Relaxed structures from a DFT study of interstitial F in amorphous InGaZnO4

They can include metastable forms and reference structures, such as a clean host or a free molecule. Learned potentials proposed many of the starting structures, and made any amorphous part.

A periodic cell (FGa24In24O96Zn24, charge -1), relaxed in r2SCAN:
169
Lattice="12.9591 0 0 0 12.9591 0 0 0 12.9591" pbc="T T T"
Ga 9.185 12.306 0.033
O 10.485 0.653 0.149
O 7.603 0.415 0.157
Zn 1.099 10.201 0.219
O 3.319 5.821 0.319
In 5.378 6.185 0.392
In 10.23 2.651 0.582
Zn 11.213 9.792 0.644
O 7.619 9.934 0.551
Zn 8.718 8.33 0.684
In 11.965 6.904 0.964
O 0.466 0.956 1.12
Zn 11.847 12.746 1.109
O 7.62 6.777 1.164
O 2.67 9.709 1.206
O 9.579 4.49 1.26
O 12.582 10.983 1.359
O 6.557 2.522 1.495
In 2.497 4.341 1.608
O 10.433 8.285 1.585
In 4.254 11.066 1.637
O 3.463 0.01 1.652
F 5.405 9.136 1.754
Ga 7.051 0.795 1.892
O 9.193 11.668 1.864
O 3.955 2.961 2.076
Zn 1.618 12.682 2.139
O 0.781 6.985 2.237
Ga 7.574 10.823 2.153
O 5.51 5.398 2.289
O 6.207 12.133 2.302
O 0.594 3.936 2.429
O 10.885 2.473 2.643
Ga 5.608 3.583 2.673
In 2.196 8.378 2.681
Ga 3.642 1.374 2.883
O 11.436 5.97 2.962
Ga 7.608 6.332 2.979
O 8.388 1.088 3.134
In 12.849 2.017 3.1
O 11.83 12.73 3.208
In 10.101 4.316 3.312
Ga 0.32 5.545 3.289
Ga 12.537 10.987 3.297
Zn 9.936 12.805 3.281
O 1.405 11.223 3.352
O 1.9 1.284 3.543
O 3.935 7.711 3.484
O 8.048 4.628 3.636
O 2.791 5.19 3.597
Zn 10.576 7.878 3.622
O 7.342 9.926 3.718
O 4.178 10.732 3.813
Ga 4.531 5.976 3.924
In 5.438 9.033 4.015
O 11.81 9.457 3.965
O 5.057 1.287 4.09
O 6.291 6.979 4.15
O 8.784 7.302 4.143
O 5.339 4.099 4.483
Zn 5.033 12.336 4.523
O 1.806 8.896 4.694
Ga 2.37 10.818 4.945
In 7.93 1.027 5.08
O 0.462 5.453 5.112
O 9.395 12.087 5.132
O 12.905 1.793 5.203
Zn 7.146 4.492 5.322
Zn 8.127 10.612 5.317
O 10.77 4.079 5.382
O 3.024 12.609 5.411
Ga 1.713 1.161 5.484
O 11.242 7.249 5.616
Ga 7.49 7.633 5.576
In 2.351 4.722 5.659
O 6.681 12.363 5.687
O 4.003 6.188 5.815
In 12.851 8.934 5.761
O 2.744 2.685 5.926
Ga 11.769 5.503 5.949
O 0.582 10.979 5.904
In 4.85 2.523 5.97
O 7.026 2.635 6.053
O 6.047 8.834 6.054
Zn 11.388 2.354 6.221
In 2.991 8.045 6.315
O 8.677 8.986 6.408
O 9.525 1.473 6.534
O 7.1 6.018 6.598
O 3.355 10.139 6.556
Ga 9.848 12.583 6.858
Ga 10.234 8.066 6.958
O 1.113 7.892 7.169
O 11.415 9.439 7.229
O 1.355 0.374 7.289
O 4.791 0.927 7.423
Ga 5.326 5.984 7.394
Ga 0.099 11.916 7.353
In 3.395 12.14 7.458
Ga 6.45 12.656 7.524
O 4.821 4.153 7.562
Zn 8.072 2.374 7.706
O 12.121 5.469 7.74
O 11.444 12.727 7.683
O 2.042 5.057 7.759
O 8.49 11.805 7.89
O 4.278 7.49 7.995
In 5.351 9.384 8.03
O 12.422 2.448 8.138
O 5.313 11.421 8.164
O 9.585 7.005 8.282
Zn 8.531 9.842 8.305
Zn 8.13 5.706 8.537
O 7.089 0.97 8.696
Zn 1.365 1.754 8.659
Ga 3.342 4.191 8.708
In 0.773 6.557 8.687
O 8.393 3.814 8.818
Ga 12.158 4.073 8.892
Zn 11.92 9.593 9.092
O 0.167 11.102 9.055
O 6.179 6.097 9.166
O 7.062 9.024 9.179
Zn 11.586 1.002 9.27
O 2.989 2.496 9.297
O 2.75 12.344 9.418
In 4.924 1.48 9.532
O 10.016 9.659 9.606
Zn 8.474 12.952 9.674
O 9.82 1.385 9.809
O 12.218 7.756 9.852
O 4.145 9.442 9.872
O 10.825 4.269 10.138
In 4.057 7.399 10.146
Ga 9.342 3.142 10.232
O 0.429 4.711 10.159
O 3.839 5.186 10.239
In 10.165 7.292 10.33
Ga 1.124 12.087 10.263
O 0.343 0.857 10.435
Zn 5.919 4.644 10.411
O 1.978 7.12 10.436
Zn 7.158 7.567 10.437
O 8.444 6.068 10.615
O 5.912 2.782 10.737
O 5.075 12.887 10.831
In 3.848 11.206 10.871
O 8.187 11.745 11.149
Ga 9.187 10.165 11.164
Zn 0.451 7.73 11.438
Ga 11.985 4.846 11.612
In 2.159 5.181 11.585
O 8.8 8.44 11.651
O 1.812 11.281 11.74
O 5.552 7.632 11.787
O 8.756 3.176 11.974
Zn 6.407 12.316 12.016
O 10.716 6.182 12.198
In 0.648 1.994 12.284
O 6.522 4.823 12.335
O 11.934 3.187 12.425
O 10.348 10.939 12.36
Zn 6.764 2.801 12.472
O 0.321 5.913 12.509
O 2.089 3.371 12.627
In 8.605 5.356 12.61
O 5.057 10.925 12.621
Zn 6.008 9.258 12.698
O 12.762 8.721 12.873

A periodic cell (FGa24In24O96Zn24, charge -1), relaxed in HSE06:
169
Lattice="12.9591 0 0 0 12.9591 0 0 0 12.9591" pbc="T T T"
Ga 9.175 12.323 0.025
O 7.588 0.429 0.144
O 10.473 0.662 0.168
Zn 1.111 10.192 0.22
O 3.328 5.801 0.303
In 5.38 6.159 0.378
In 10.251 2.659 0.577
Zn 11.235 9.796 0.624
O 7.598 9.908 0.553
Zn 8.724 8.323 0.68
In 11.983 6.916 0.956
O 0.457 0.968 1.13
Zn 11.84 12.755 1.129
O 7.636 6.762 1.16
O 2.659 9.723 1.25
O 9.575 4.476 1.251
O 12.593 10.987 1.359
O 6.546 2.52 1.509
In 2.507 4.347 1.602
O 10.452 8.287 1.568
In 4.244 11.076 1.647
O 3.448 0.007 1.666
F 5.382 9.146 1.763
O 9.154 11.677 1.847
Ga 7.056 0.797 1.888
O 3.943 2.959 2.068
Ga 7.545 10.823 2.135
O 0.788 6.996 2.24
Zn 1.606 12.692 2.164
O 5.498 5.401 2.278
O 6.196 12.14 2.262
O 0.619 3.945 2.429
O 10.914 2.502 2.629
Ga 5.587 3.589 2.663
In 2.205 8.373 2.701
Ga 3.634 1.378 2.882
O 11.447 5.969 2.94
Ga 7.622 6.351 2.978
O 8.376 1.075 3.149
In 12.861 2.041 3.103
O 11.802 12.709 3.206
In 10.117 4.323 3.296
Ga 0.327 5.551 3.279
Ga 12.53 10.983 3.291
Zn 9.908 12.762 3.292
O 1.385 11.243 3.387
O 3.941 7.723 3.498
O 1.898 1.295 3.55
O 8.087 4.666 3.646
O 2.807 5.193 3.593
Zn 10.584 7.882 3.613
O 7.315 9.953 3.713
O 4.178 10.739 3.819
Ga 4.536 5.987 3.922
In 5.433 9.045 4.027
O 11.818 9.458 3.98
O 5.028 1.291 4.101
O 6.292 6.983 4.138
O 8.774 7.348 4.13
O 5.343 4.098 4.471
Zn 5.009 12.346 4.552
O 1.804 8.895 4.7
Ga 2.357 10.816 4.962
In 7.921 1.03 5.084
O 0.474 5.442 5.098
O 9.384 12.069 5.142
O 12.907 1.788 5.192
Zn 7.144 4.492 5.306
Zn 8.145 10.582 5.308
O 10.792 4.08 5.364
O 3.014 12.607 5.432
Ga 1.716 1.173 5.49
O 11.243 7.234 5.616
Ga 7.485 7.632 5.571
In 2.363 4.734 5.652
O 6.672 12.398 5.694
O 3.996 6.204 5.815
In 12.854 8.938 5.77
O 2.75 2.701 5.913
Ga 11.788 5.497 5.942
O 0.592 10.961 5.947
In 4.848 2.526 5.969
O 7.017 2.635 6.048
O 6.055 8.839 6.051
Zn 11.389 2.354 6.21
In 2.99 8.051 6.326
O 8.683 8.968 6.418
O 9.513 1.466 6.519
O 7.096 6.023 6.586
O 3.347 10.133 6.556
Ga 9.838 12.584 6.857
Ga 10.239 8.043 6.959
O 1.118 7.876 7.16
O 11.419 9.409 7.231
O 1.352 0.384 7.293
O 4.781 0.934 7.437
Ga 5.336 5.986 7.394
Ga 0.099 11.931 7.364
O 4.814 4.164 7.548
In 3.393 12.132 7.462
Ga 6.43 12.669 7.522
Zn 8.06 2.371 7.705
O 12.135 5.461 7.732
O 11.441 12.737 7.663
O 2.046 5.06 7.751
O 8.497 11.802 7.893
O 4.295 7.494 7.996
In 5.367 9.379 8.037
O 5.306 11.41 8.125
O 12.425 2.453 8.152
O 9.592 7.004 8.298
Zn 8.54 9.836 8.308
Zn 8.142 5.695 8.551
O 7.086 0.963 8.693
Zn 1.369 1.75 8.675
Ga 3.343 4.195 8.698
In 0.776 6.554 8.679
O 8.421 3.802 8.815
Ga 12.166 4.079 8.895
Zn 11.912 9.594 9.091
O 0.138 11.127 9.07
O 6.194 6.08 9.159
O 7.064 9.02 9.179
Zn 11.59 1 9.265
O 3 2.502 9.29
O 2.74 12.316 9.409
In 4.916 1.474 9.543
O 10.015 9.67 9.616
Zn 8.475 12.941 9.665
O 9.826 1.373 9.817
O 12.212 7.75 9.847
O 4.164 9.437 9.878
O 10.84 4.253 10.144
In 4.047 7.402 10.139
Ga 9.359 3.13 10.232
O 0.432 4.726 10.156
O 3.833 5.194 10.228
In 10.165 7.297 10.34
Ga 1.123 12.085 10.271
Zn 5.906 4.637 10.417
O 1.981 7.115 10.422
Zn 7.154 7.561 10.44
O 0.359 0.857 10.459
O 8.454 6.075 10.633
O 5.896 2.772 10.741
O 5.07 12.863 10.807
In 3.839 11.194 10.868
Ga 9.191 10.171 11.173
O 8.186 11.744 11.159
Zn 0.442 7.71 11.424
Ga 11.992 4.848 11.612
In 2.161 5.179 11.58
O 8.818 8.445 11.649
O 1.819 11.262 11.728
O 5.536 7.616 11.789
O 8.77 3.175 11.969
Zn 6.392 12.303 12.017
O 10.732 6.182 12.196
In 0.65 1.997 12.3
O 6.533 4.814 12.334
O 11.947 3.19 12.424
O 10.339 10.951 12.368
Zn 6.781 2.79 12.469
O 0.33 5.913 12.507
O 2.08 3.377 12.62
In 8.612 5.344 12.609
O 5.03 10.921 12.624
Zn 5.974 9.25 12.712
O 12.775 8.718 12.862
